Relaxed surfaces of Mg4Rh6CuAs6 (Im-3m)

Miller indices refer to the conventional cell with roughly a = 8.1 Å. A slab's termination, or an adsorbate's site, needn't be the most stable one. Unless it was free, the lattice is the bulk crystal's, which may come from another functional.

A (111) slab (48 As, 8 Cu, 32 Mg and 48 Rh atoms), relaxed in RPBE with the first 95 atoms held:
136
Lattice="11.6818 0 0 0 20.2335 0 0 0 23.8782" pbc="T T F"
Cu 0 20.23 6.592
As 2.005 5.608 6.694
As 9.677 5.608 6.694
As 0 9.063 6.689
As 3.851 15.691 6.693
As 7.831 15.691 6.693
As 5.841 19.156 6.701
Mg 5.841 3.376 6.872
Mg 0 13.486 6.875
Rh 4.408 0.818 7.216
Rh 7.274 0.818 7.216
Rh 2.913 3.416 7.219
Rh 8.768 3.416 7.219
Rh 4.358 5.903 7.226
Rh 7.323 5.903 7.226
Rh 1.446 10.94 7.229
Rh 10.236 10.94 7.229
Rh 2.932 13.505 7.225
Rh 8.75 13.505 7.225
Rh 1.499 16.001 7.219
Rh 10.183 16.001 7.219
As 1.946 1.128 7.331
As 9.736 1.128 7.331
Mg 0 3.529 7.266
As 5.841 7.94 7.337
Mg 2.82 8.378 7.266
Mg 8.862 8.378 7.266
As 3.951 11.203 7.336
As 7.73 11.203 7.336
Mg 5.841 13.593 7.266
As 0 17.98 7.33
Mg 3.044 18.47 7.267
Mg 8.638 18.47 7.267
Cu 0 6.747 8.167
Cu 5.841 16.858 8.16
As 3.974 2.294 9.165
As 7.708 2.294 9.165
As 5.841 5.528 9.165
As 1.867 12.411 9.165
As 9.815 12.411 9.165
As 0 15.645 9.165
Mg 0 0 9.497
Rh 2.92 0 9.497
Mg 5.841 0 9.497
Rh 8.761 0 9.497
Rh 1.46 2.529 9.497
Rh 10.222 2.529 9.497
Mg 2.92 5.058 9.497
Mg 8.761 5.058 9.497
Rh 4.381 7.588 9.497
Rh 7.301 7.588 9.497
Mg 0 10.117 9.497
Rh 2.92 10.117 9.497
Mg 5.841 10.117 9.497
Rh 8.761 10.117 9.497
Rh 4.381 12.646 9.497
Rh 7.301 12.646 9.497
Mg 2.92 15.175 9.497
Mg 8.761 15.175 9.497
Rh 1.46 17.704 9.497
Rh 10.222 17.704 9.497
As 0 4.589 9.829
As 1.867 7.822 9.829
As 9.815 7.822 9.829
As 5.841 14.706 9.829
As 3.974 17.939 9.829
As 7.708 17.939 9.829
Cu 5.841 3.372 10.689
Cu 0 13.489 10.689
As 0 2.156 11.549
As 3.974 9.039 11.549
As 7.708 9.039 11.549
As 5.841 12.272 11.549
As 1.867 19.156 11.549
As 9.815 19.156 11.549
Mg 2.92 1.686 11.881
Mg 8.761 1.686 11.881
Rh 1.46 4.215 11.881
Rh 10.222 4.215 11.881
Mg 0 6.745 11.881
Rh 2.92 6.745 11.881
Mg 5.841 6.745 11.881
Rh 8.761 6.745 11.881
Rh 1.46 9.274 11.881
Rh 10.222 9.274 11.881
Mg 2.92 11.803 11.881
Mg 8.761 11.803 11.881
Rh 4.381 14.332 11.881
Rh 7.301 14.332 11.881
Mg 0 16.861 11.881
Rh 2.92 16.861 11.881
Mg 5.841 16.861 11.881
Rh 8.761 16.861 11.881
Rh 4.381 19.39 11.881
Rh 7.301 19.39 11.881
As 5.841 1.238 12.184
As 3.977 4.445 12.196
As 7.705 4.445 12.196
As 0 11.338 12.203
As 1.847 14.559 12.191
As 9.835 14.559 12.191
Cu 0 0.003 13.226
Cu 5.841 10.114 13.216
As 1.892 5.657 14.041
As 9.79 5.657 14.041
As 0 8.922 14.041
As 3.893 15.732 14.041
As 7.789 15.732 14.041
As 5.841 19.119 14.043
Rh 4.348 0.87 14.145
Rh 7.334 0.87 14.145
Mg 0 3.267 14.112
Rh 2.914 3.357 14.147
Rh 8.768 3.357 14.147
Rh 4.398 5.916 14.141
Rh 7.284 5.916 14.141
Mg 3.021 8.484 14.112
Mg 8.661 8.484 14.112
Rh 1.481 10.96 14.148
Rh 10.201 10.96 14.148
Mg 5.841 13.333 14.109
Rh 2.918 13.446 14.147
Rh 8.763 13.446 14.147
Mg 2.797 18.625 14.109
Mg 8.884 18.625 14.109
Rh 1.429 16.036 14.151
Rh 10.253 16.036 14.151
Mg 5.841 3.378 14.492
Mg 0 13.483 14.501
As 1.997 1.171 14.685
As 9.685 1.171 14.685
As 5.841 7.793 14.688
As 3.833 11.258 14.685
As 7.849 11.258 14.685
As 0 17.932 14.678
Cu 5.841 16.865 14.779

A (111) slab with H added as an adsorbate (48 As, 8 Cu, 1 H, 32 Mg and 48 Rh atoms), relaxed in RPBE with the first 95 atoms held:
137
Lattice="11.6818 0 0 0 20.2335 0 0 0 23.8782" pbc="T T F"
Cu 0 20.23 6.592
As 2.005 5.608 6.694
As 9.677 5.608 6.694
As 0 9.063 6.689
As 3.851 15.691 6.693
As 7.831 15.691 6.693
As 5.841 19.156 6.701
Mg 5.841 3.376 6.872
Mg 0 13.486 6.875
Rh 4.408 0.818 7.216
Rh 7.274 0.818 7.216
Rh 2.913 3.416 7.219
Rh 8.768 3.416 7.219
Rh 4.358 5.903 7.226
Rh 7.323 5.903 7.226
Rh 1.446 10.94 7.229
Rh 10.236 10.94 7.229
Rh 2.932 13.505 7.225
Rh 8.75 13.505 7.225
Rh 1.499 16.001 7.219
Rh 10.183 16.001 7.219
As 1.946 1.128 7.331
As 9.736 1.128 7.331
Mg 0 3.529 7.266
As 5.841 7.94 7.337
Mg 2.82 8.378 7.266
Mg 8.862 8.378 7.266
As 3.951 11.203 7.336
As 7.73 11.203 7.336
Mg 5.841 13.593 7.266
As 0 17.98 7.33
Mg 3.044 18.47 7.267
Mg 8.638 18.47 7.267
Cu 0 6.747 8.167
Cu 5.841 16.858 8.16
As 3.974 2.294 9.165
As 7.708 2.294 9.165
As 5.841 5.528 9.165
As 1.867 12.411 9.165
As 9.815 12.411 9.165
As 0 15.645 9.165
Mg 0 0 9.497
Rh 2.92 0 9.497
Mg 5.841 0 9.497
Rh 8.761 0 9.497
Rh 1.46 2.529 9.497
Rh 10.222 2.529 9.497
Mg 2.92 5.058 9.497
Mg 8.761 5.058 9.497
Rh 4.381 7.588 9.497
Rh 7.301 7.588 9.497
Mg 0 10.117 9.497
Rh 2.92 10.117 9.497
Mg 5.841 10.117 9.497
Rh 8.761 10.117 9.497
Rh 4.381 12.646 9.497
Rh 7.301 12.646 9.497
Mg 2.92 15.175 9.497
Mg 8.761 15.175 9.497
Rh 1.46 17.704 9.497
Rh 10.222 17.704 9.497
As 0 4.589 9.829
As 1.867 7.822 9.829
As 9.815 7.822 9.829
As 5.841 14.706 9.829
As 3.974 17.939 9.829
As 7.708 17.939 9.829
Cu 5.841 3.372 10.689
Cu 0 13.489 10.689
As 0 2.156 11.549
As 3.974 9.039 11.549
As 7.708 9.039 11.549
As 5.841 12.272 11.549
As 1.867 19.156 11.549
As 9.815 19.156 11.549
Mg 2.92 1.686 11.881
Mg 8.761 1.686 11.881
Rh 1.46 4.215 11.881
Rh 10.222 4.215 11.881
Mg 0 6.745 11.881
Rh 2.92 6.745 11.881
Mg 5.841 6.745 11.881
Rh 8.761 6.745 11.881
Rh 1.46 9.274 11.881
Rh 10.222 9.274 11.881
Mg 2.92 11.803 11.881
Mg 8.761 11.803 11.881
Rh 4.381 14.332 11.881
Rh 7.301 14.332 11.881
Mg 0 16.861 11.881
Rh 2.92 16.861 11.881
Mg 5.841 16.861 11.881
Rh 8.761 16.861 11.881
Rh 4.381 19.39 11.881
Rh 7.301 19.39 11.881
As 5.841 1.228 12.157
As 3.962 4.465 12.194
As 7.72 4.465 12.194
As 0 11.339 12.198
As 1.848 14.56 12.176
As 9.834 14.56 12.175
Cu 5.839 10.124 13.147
As 1.902 5.643 14.034
As 9.78 5.643 14.033
As 0 8.917 14.047
As 3.884 15.738 14.033
As 7.798 15.738 14.033
As 5.841 19.1 14.017
Mg -0.001 3.159 14.101
Mg 3.001 8.496 14.111
Mg 8.68 8.496 14.111
Rh 1.479 10.956 14.146
Rh 10.203 10.956 14.146
Mg 5.841 13.336 14.107
Rh 2.914 13.449 14.14
Rh 8.768 13.449 14.139
Mg 2.704 18.661 14.105
Mg 8.977 18.662 14.104
Rh 4.355 0.859 14.154
Rh 7.326 0.859 14.153
Rh 2.914 3.358 14.173
Rh 8.767 3.359 14.173
Rh 4.414 5.936 14.182
Rh 7.267 5.936 14.182
Rh 1.424 16.02 14.162
Rh 10.258 16.02 14.162
Mg 5.84 3.272 14.424
Mg 0 13.466 14.481
As 5.841 7.913 14.605
Cu -0.001 0.006 14.677
As 3.826 11.269 14.685
As 7.856 11.269 14.685
Cu 5.841 16.851 14.776
As 2.114 1.223 14.942
As 9.568 1.223 14.941
As 0 17.804 14.943
H 5.841 5.23 15.012

A (111) slab with H added as an adsorbate (48 As, 8 Cu, 1 H, 32 Mg and 48 Rh atoms), relaxed in RPBE with the first 95 atoms held:
137
Lattice="11.6818 0 0 0 20.2335 0 0 0 23.8782" pbc="T T F"
Cu 0 20.23 6.592
As 2.005 5.608 6.694
As 9.677 5.608 6.694
As 0 9.063 6.689
As 3.851 15.691 6.693
As 7.831 15.691 6.693
As 5.841 19.156 6.701
Mg 5.841 3.376 6.872
Mg 0 13.486 6.875
Rh 4.408 0.818 7.216
Rh 7.274 0.818 7.216
Rh 2.913 3.416 7.219
Rh 8.768 3.416 7.219
Rh 4.358 5.903 7.226
Rh 7.323 5.903 7.226
Rh 1.446 10.94 7.229
Rh 10.236 10.94 7.229
Rh 2.932 13.505 7.225
Rh 8.75 13.505 7.225
Rh 1.499 16.001 7.219
Rh 10.183 16.001 7.219
As 1.946 1.128 7.331
As 9.736 1.128 7.331
Mg 0 3.529 7.266
As 5.841 7.94 7.337
Mg 2.82 8.378 7.266
Mg 8.862 8.378 7.266
As 3.951 11.203 7.336
As 7.73 11.203 7.336
Mg 5.841 13.593 7.266
As 0 17.98 7.33
Mg 3.044 18.47 7.267
Mg 8.638 18.47 7.267
Cu 0 6.747 8.167
Cu 5.841 16.858 8.16
As 3.974 2.294 9.165
As 7.708 2.294 9.165
As 5.841 5.528 9.165
As 1.867 12.411 9.165
As 9.815 12.411 9.165
As 0 15.645 9.165
Mg 0 0 9.497
Rh 2.92 0 9.497
Mg 5.841 0 9.497
Rh 8.761 0 9.497
Rh 1.46 2.529 9.497
Rh 10.222 2.529 9.497
Mg 2.92 5.058 9.497
Mg 8.761 5.058 9.497
Rh 4.381 7.588 9.497
Rh 7.301 7.588 9.497
Mg 0 10.117 9.497
Rh 2.92 10.117 9.497
Mg 5.841 10.117 9.497
Rh 8.761 10.117 9.497
Rh 4.381 12.646 9.497
Rh 7.301 12.646 9.497
Mg 2.92 15.175 9.497
Mg 8.761 15.175 9.497
Rh 1.46 17.704 9.497
Rh 10.222 17.704 9.497
As 0 4.589 9.829
As 1.867 7.822 9.829
As 9.815 7.822 9.829
As 5.841 14.706 9.829
As 3.974 17.939 9.829
As 7.708 17.939 9.829
Cu 5.841 3.372 10.689
Cu 0 13.489 10.689
As 0 2.156 11.549
As 3.974 9.039 11.549
As 7.708 9.039 11.549
As 5.841 12.272 11.549
As 1.867 19.156 11.549
As 9.815 19.156 11.549
Mg 2.92 1.686 11.881
Mg 8.761 1.686 11.881
Rh 1.46 4.215 11.881
Rh 10.222 4.215 11.881
Mg 0 6.745 11.881
Rh 2.92 6.745 11.881
Mg 5.841 6.745 11.881
Rh 8.761 6.745 11.881
Rh 1.46 9.274 11.881
Rh 10.222 9.274 11.881
Mg 2.92 11.803 11.881
Mg 8.761 11.803 11.881
Rh 4.381 14.332 11.881
Rh 7.301 14.332 11.881
Mg 0 16.861 11.881
Rh 2.92 16.861 11.881
Mg 5.841 16.861 11.881
Rh 8.761 16.861 11.881
Rh 4.381 19.39 11.881
Rh 7.301 19.39 11.881
As 5.833 1.235 12.164
As 3.939 4.47 12.21
As 7.706 4.455 12.193
As -0.001 11.337 12.202
As 1.847 14.559 12.18
As 9.834 14.557 12.178
Cu 5.832 10.113 13.209
As 1.819 5.687 14.003
As 9.794 5.652 14.034
As 11.676 8.924 14.046
As 3.886 15.74 14.033
As 7.793 15.743 14.03
As 5.842 19.114 14.021
Rh 7.313 0.885 14.148
Mg 11.655 3.166 14.106
Rh 7.285 5.934 14.145
Mg 3 8.498 14.114
Mg 8.669 8.49 14.109
Rh 1.479 10.958 14.147
Rh 10.197 10.959 14.147
Mg 5.84 13.34 14.108
Rh 2.917 13.449 14.14
Rh 8.759 13.45 14.141
Mg 2.707 18.659 14.099
Mg 8.975 18.671 14.103
Rh 4.349 0.867 14.155
Rh 8.754 3.367 14.163
Rh 4.368 5.893 14.226
Rh 1.424 16.021 14.162
Rh 10.255 16.019 14.161
Rh 2.935 3.413 14.258
Mg 5.894 3.363 14.457
Mg 11.679 13.466 14.486
Cu 11.67 0.003 14.564
As 5.822 7.811 14.625
As 3.83 11.266 14.687
As 7.849 11.267 14.691
As 2.077 1.229 14.85
Cu 5.839 16.862 14.776
As 9.571 1.223 14.92
As 11.676 17.811 14.93
H 4.122 4.405 15.153

A (111) slab with H added as an adsorbate (48 As, 8 Cu, 1 H, 32 Mg and 48 Rh atoms), relaxed in RPBE with the first 95 atoms held:
137
Lattice="11.6818 0 0 0 20.2335 0 0 0 23.8782" pbc="T T F"
Cu 0 20.23 6.592
As 2.005 5.608 6.694
As 9.677 5.608 6.694
As 0 9.063 6.689
As 3.851 15.691 6.693
As 7.831 15.691 6.693
As 5.841 19.156 6.701
Mg 5.841 3.376 6.872
Mg 0 13.486 6.875
Rh 4.408 0.818 7.216
Rh 7.274 0.818 7.216
Rh 2.913 3.416 7.219
Rh 8.768 3.416 7.219
Rh 4.358 5.903 7.226
Rh 7.323 5.903 7.226
Rh 1.446 10.94 7.229
Rh 10.236 10.94 7.229
Rh 2.932 13.505 7.225
Rh 8.75 13.505 7.225
Rh 1.499 16.001 7.219
Rh 10.183 16.001 7.219
As 1.946 1.128 7.331
As 9.736 1.128 7.331
Mg 0 3.529 7.266
As 5.841 7.94 7.337
Mg 2.82 8.378 7.266
Mg 8.862 8.378 7.266
As 3.951 11.203 7.336
As 7.73 11.203 7.336
Mg 5.841 13.593 7.266
As 0 17.98 7.33
Mg 3.044 18.47 7.267
Mg 8.638 18.47 7.267
Cu 0 6.747 8.167
Cu 5.841 16.858 8.16
As 3.974 2.294 9.165
As 7.708 2.294 9.165
As 5.841 5.528 9.165
As 1.867 12.411 9.165
As 9.815 12.411 9.165
As 0 15.645 9.165
Mg 0 0 9.497
Rh 2.92 0 9.497
Mg 5.841 0 9.497
Rh 8.761 0 9.497
Rh 1.46 2.529 9.497
Rh 10.222 2.529 9.497
Mg 2.92 5.058 9.497
Mg 8.761 5.058 9.497
Rh 4.381 7.588 9.497
Rh 7.301 7.588 9.497
Mg 0 10.117 9.497
Rh 2.92 10.117 9.497
Mg 5.841 10.117 9.497
Rh 8.761 10.117 9.497
Rh 4.381 12.646 9.497
Rh 7.301 12.646 9.497
Mg 2.92 15.175 9.497
Mg 8.761 15.175 9.497
Rh 1.46 17.704 9.497
Rh 10.222 17.704 9.497
As 0 4.589 9.829
As 1.867 7.822 9.829
As 9.815 7.822 9.829
As 5.841 14.706 9.829
As 3.974 17.939 9.829
As 7.708 17.939 9.829
Cu 5.841 3.372 10.689
Cu 0 13.489 10.689
As 0 2.156 11.549
As 3.974 9.039 11.549
As 7.708 9.039 11.549
As 5.841 12.272 11.549
As 1.867 19.156 11.549
As 9.815 19.156 11.549
Mg 2.92 1.686 11.881
Mg 8.761 1.686 11.881
Rh 1.46 4.215 11.881
Rh 10.222 4.215 11.881
Mg 0 6.745 11.881
Rh 2.92 6.745 11.881
Mg 5.841 6.745 11.881
Rh 8.761 6.745 11.881
Rh 1.46 9.274 11.881
Rh 10.222 9.274 11.881
Mg 2.92 11.803 11.881
Mg 8.761 11.803 11.881
Rh 4.381 14.332 11.881
Rh 7.301 14.332 11.881
Mg 0 16.861 11.881
Rh 2.92 16.861 11.881
Mg 5.841 16.861 11.881
Rh 8.761 16.861 11.881
Rh 4.381 19.39 11.881
Rh 7.301 19.39 11.881
As 5.841 1.243 12.18
As 3.976 4.447 12.195
As 7.706 4.447 12.195
As 0 11.327 12.199
As 1.86 14.577 12.193
As 9.823 14.576 12.192
Cu 0.001 0.035 13.18
Cu 5.842 10.112 13.215
As 1.895 5.659 14.043
As 9.788 5.659 14.043
As 0 8.903 14.038
As 3.885 15.726 14.045
As 7.798 15.726 14.042
As 5.841 19.12 14.043
Rh 4.352 0.875 14.14
Rh 7.331 0.875 14.14
Mg 0 3.273 14.113
Rh 2.916 3.361 14.146
Rh 8.767 3.361 14.146
Rh 4.4 5.917 14.14
Rh 7.283 5.917 14.14
Mg 3.027 8.475 14.113
Mg 8.656 8.475 14.113
Mg 5.841 13.318 14.105
Mg 2.817 18.643 14.11
Mg 8.864 18.643 14.111
Rh 1.485 10.938 14.151
Rh 10.198 10.939 14.151
Rh 2.915 13.447 14.153
Rh 8.768 13.447 14.153
Rh 1.419 16.061 14.198
Rh 10.263 16.061 14.198
Mg 5.841 3.385 14.49
Mg 0.001 13.343 14.475
As -0.001 18.045 14.613
As 1.999 1.177 14.682
As 9.684 1.177 14.681
As 5.841 7.8 14.681
As 3.825 11.262 14.693
As 7.858 11.262 14.694
Cu 5.842 16.862 14.772
H 0 15.331 15.007

A (111) slab with CH3 added as an adsorbate (48 As, 1 C, 8 Cu, 3 H, 32 Mg and 48 Rh atoms), relaxed in RPBE with the first 95 atoms held:
140
Lattice="11.6818 0 0 0 20.2335 0 0 0 23.8782" pbc="T T F"
Cu 0 20.23 6.592
As 2.005 5.608 6.694
As 9.677 5.608 6.694
As 0 9.063 6.689
As 3.851 15.691 6.693
As 7.831 15.691 6.693
As 5.841 19.156 6.701
Mg 5.841 3.376 6.872
Mg 0 13.486 6.875
Rh 4.408 0.818 7.216
Rh 7.274 0.818 7.216
Rh 2.913 3.416 7.219
Rh 8.768 3.416 7.219
Rh 4.358 5.903 7.226
Rh 7.323 5.903 7.226
Rh 1.446 10.94 7.229
Rh 10.236 10.94 7.229
Rh 2.932 13.505 7.225
Rh 8.75 13.505 7.225
Rh 1.499 16.001 7.219
Rh 10.183 16.001 7.219
As 1.946 1.128 7.331
As 9.736 1.128 7.331
Mg 0 3.529 7.266
As 5.841 7.94 7.337
Mg 2.82 8.378 7.266
Mg 8.862 8.378 7.266
As 3.951 11.203 7.336
As 7.73 11.203 7.336
Mg 5.841 13.593 7.266
As 0 17.98 7.33
Mg 3.044 18.47 7.267
Mg 8.638 18.47 7.267
Cu 0 6.747 8.167
Cu 5.841 16.858 8.16
As 3.974 2.294 9.165
As 7.708 2.294 9.165
As 5.841 5.528 9.165
As 1.867 12.411 9.165
As 9.815 12.411 9.165
As 0 15.645 9.165
Mg 0 0 9.497
Rh 2.92 0 9.497
Mg 5.841 0 9.497
Rh 8.761 0 9.497
Rh 1.46 2.529 9.497
Rh 10.222 2.529 9.497
Mg 2.92 5.058 9.497
Mg 8.761 5.058 9.497
Rh 4.381 7.588 9.497
Rh 7.301 7.588 9.497
Mg 0 10.117 9.497
Rh 2.92 10.117 9.497
Mg 5.841 10.117 9.497
Rh 8.761 10.117 9.497
Rh 4.381 12.646 9.497
Rh 7.301 12.646 9.497
Mg 2.92 15.175 9.497
Mg 8.761 15.175 9.497
Rh 1.46 17.704 9.497
Rh 10.222 17.704 9.497
As 0 4.589 9.829
As 1.867 7.822 9.829
As 9.815 7.822 9.829
As 5.841 14.706 9.829
As 3.974 17.939 9.829
As 7.708 17.939 9.829
Cu 5.841 3.372 10.689
Cu 0 13.489 10.689
As 0 2.156 11.549
As 3.974 9.039 11.549
As 7.708 9.039 11.549
As 5.841 12.272 11.549
As 1.867 19.156 11.549
As 9.815 19.156 11.549
Mg 2.92 1.686 11.881
Mg 8.761 1.686 11.881
Rh 1.46 4.215 11.881
Rh 10.222 4.215 11.881
Mg 0 6.745 11.881
Rh 2.92 6.745 11.881
Mg 5.841 6.745 11.881
Rh 8.761 6.745 11.881
Rh 1.46 9.274 11.881
Rh 10.222 9.274 11.881
Mg 2.92 11.803 11.881
Mg 8.761 11.803 11.881
Rh 4.381 14.332 11.881
Rh 7.301 14.332 11.881
Mg 0 16.861 11.881
Rh 2.92 16.861 11.881
Mg 5.841 16.861 11.881
Rh 8.761 16.861 11.881
Rh 4.381 19.39 11.881
Rh 7.301 19.39 11.881
As 5.841 1.237 12.184
As 3.977 4.446 12.188
As 7.706 4.442 12.186
As 0.021 11.333 12.194
As 1.863 14.546 12.182
As 9.837 14.559 12.186
Cu 0.003 0.005 13.214
As 1.903 5.67 14.033
As 9.792 5.669 14.029
As 0.02 8.93 14.019
As 3.894 15.697 14.042
As 7.778 15.72 14.032
As 5.84 19.117 14.046
Rh 4.349 0.866 14.146
Rh 7.336 0.865 14.145
Mg 0.001 3.274 14.112
Rh 2.91 3.358 14.142
Rh 8.781 3.353 14.14
Mg 3.117 8.549 14.102
Mg 8.575 8.535 14.105
Mg 5.824 13.214 14.1
Rh 1.429 16.036 14.144
Mg 2.807 18.612 14.107
Mg 8.881 18.622 14.11
Rh 4.404 5.906 14.154
Rh 7.293 5.888 14.16
Rh 1.466 10.983 14.198
Rh 10.229 10.966 14.164
Rh 2.878 13.441 14.186
Rh 8.77 13.447 14.159
Rh 10.242 16.045 14.151
Mg 5.843 3.36 14.474
Mg 0.005 13.5 14.491
Cu 5.883 10.087 14.606
As 2 1.174 14.687
As 9.687 1.17 14.687
As 0.004 17.925 14.675
Cu 5.832 16.86 14.773
As 5.86 7.667 14.926
As 7.973 11.305 14.926
As 3.781 11.285 15.08
C 3.702 11.318 17.108
H 2.775 11.81 17.42
H 3.73 10.29 17.488
H 4.568 11.871 17.493

A (111) slab with CH3 added as an adsorbate (48 As, 1 C, 8 Cu, 3 H, 32 Mg and 48 Rh atoms), relaxed in RPBE with the first 95 atoms held:
140
Lattice="11.6818 0 0 0 20.2335 0 0 0 23.8782" pbc="T T F"
Cu 0 20.23 6.592
As 2.005 5.608 6.694
As 9.677 5.608 6.694
As 0 9.063 6.689
As 3.851 15.691 6.693
As 7.831 15.691 6.693
As 5.841 19.156 6.701
Mg 5.841 3.376 6.872
Mg 0 13.486 6.875
Rh 4.408 0.818 7.216
Rh 7.274 0.818 7.216
Rh 2.913 3.416 7.219
Rh 8.768 3.416 7.219
Rh 4.358 5.903 7.226
Rh 7.323 5.903 7.226
Rh 1.446 10.94 7.229
Rh 10.236 10.94 7.229
Rh 2.932 13.505 7.225
Rh 8.75 13.505 7.225
Rh 1.499 16.001 7.219
Rh 10.183 16.001 7.219
As 1.946 1.128 7.331
As 9.736 1.128 7.331
Mg 0 3.529 7.266
As 5.841 7.94 7.337
Mg 2.82 8.378 7.266
Mg 8.862 8.378 7.266
As 3.951 11.203 7.336
As 7.73 11.203 7.336
Mg 5.841 13.593 7.266
As 0 17.98 7.33
Mg 3.044 18.47 7.267
Mg 8.638 18.47 7.267
Cu 0 6.747 8.167
Cu 5.841 16.858 8.16
As 3.974 2.294 9.165
As 7.708 2.294 9.165
As 5.841 5.528 9.165
As 1.867 12.411 9.165
As 9.815 12.411 9.165
As 0 15.645 9.165
Mg 0 0 9.497
Rh 2.92 0 9.497
Mg 5.841 0 9.497
Rh 8.761 0 9.497
Rh 1.46 2.529 9.497
Rh 10.222 2.529 9.497
Mg 2.92 5.058 9.497
Mg 8.761 5.058 9.497
Rh 4.381 7.588 9.497
Rh 7.301 7.588 9.497
Mg 0 10.117 9.497
Rh 2.92 10.117 9.497
Mg 5.841 10.117 9.497
Rh 8.761 10.117 9.497
Rh 4.381 12.646 9.497
Rh 7.301 12.646 9.497
Mg 2.92 15.175 9.497
Mg 8.761 15.175 9.497
Rh 1.46 17.704 9.497
Rh 10.222 17.704 9.497
As 0 4.589 9.829
As 1.867 7.822 9.829
As 9.815 7.822 9.829
As 5.841 14.706 9.829
As 3.974 17.939 9.829
As 7.708 17.939 9.829
Cu 5.841 3.372 10.689
Cu 0 13.489 10.689
As 0 2.156 11.549
As 3.974 9.039 11.549
As 7.708 9.039 11.549
As 5.841 12.272 11.549
As 1.867 19.156 11.549
As 9.815 19.156 11.549
Mg 2.92 1.686 11.881
Mg 8.761 1.686 11.881
Rh 1.46 4.215 11.881
Rh 10.222 4.215 11.881
Mg 0 6.745 11.881
Rh 2.92 6.745 11.881
Mg 5.841 6.745 11.881
Rh 8.761 6.745 11.881
Rh 1.46 9.274 11.881
Rh 10.222 9.274 11.881
Mg 2.92 11.803 11.881
Mg 8.761 11.803 11.881
Rh 4.381 14.332 11.881
Rh 7.301 14.332 11.881
Mg 0 16.861 11.881
Rh 2.92 16.861 11.881
Mg 5.841 16.861 11.881
Rh 8.761 16.861 11.881
Rh 4.381 19.39 11.881
Rh 7.301 19.39 11.881
As 5.831 1.234 12.171
As 3.942 4.436 12.211
As 7.704 4.452 12.178
As 0 11.335 12.188
As 1.847 14.56 12.178
As 9.832 14.559 12.178
Cu 11.67 0.005 13.177
As 1.896 5.666 14.004
As 9.781 5.673 14.029
As 0.003 8.91 14.011
As 3.899 15.719 14.029
As 7.774 15.723 14.026
As 5.842 19.127 14.043
Rh 4.308 0.846 14.143
Rh 7.309 0.882 14.137
Mg 11.675 3.277 14.095
Rh 8.757 3.37 14.142
Rh 7.283 5.929 14.147
Mg 3.13 8.565 14.107
Mg 8.569 8.551 14.106
Mg 5.842 13.21 14.104
Rh 1.43 16.035 14.144
Rh 10.243 16.034 14.146
Mg 2.791 18.598 14.114
Mg 8.889 18.622 14.106
Rh 4.385 5.958 14.16
Rh 1.471 10.957 14.164
Rh 10.214 10.957 14.164
Rh 2.907 13.447 14.157
Rh 8.77 13.448 14.158
Rh 2.999 3.391 14.298
Mg 5.866 3.401 14.452
Mg 11.679 13.499 14.469
As 1.922 1.13 14.592
As 9.656 1.183 14.689
Cu 5.842 10.125 14.728
As 11.674 17.922 14.68
Cu 5.835 16.874 14.773
As 5.856 7.685 14.967
As 3.718 11.326 14.961
As 7.964 11.322 14.952
C 4.028 3.104 16.197
H 4.288 2.089 16.536
H 4.855 3.784 16.483
H 3.161 3.435 16.792
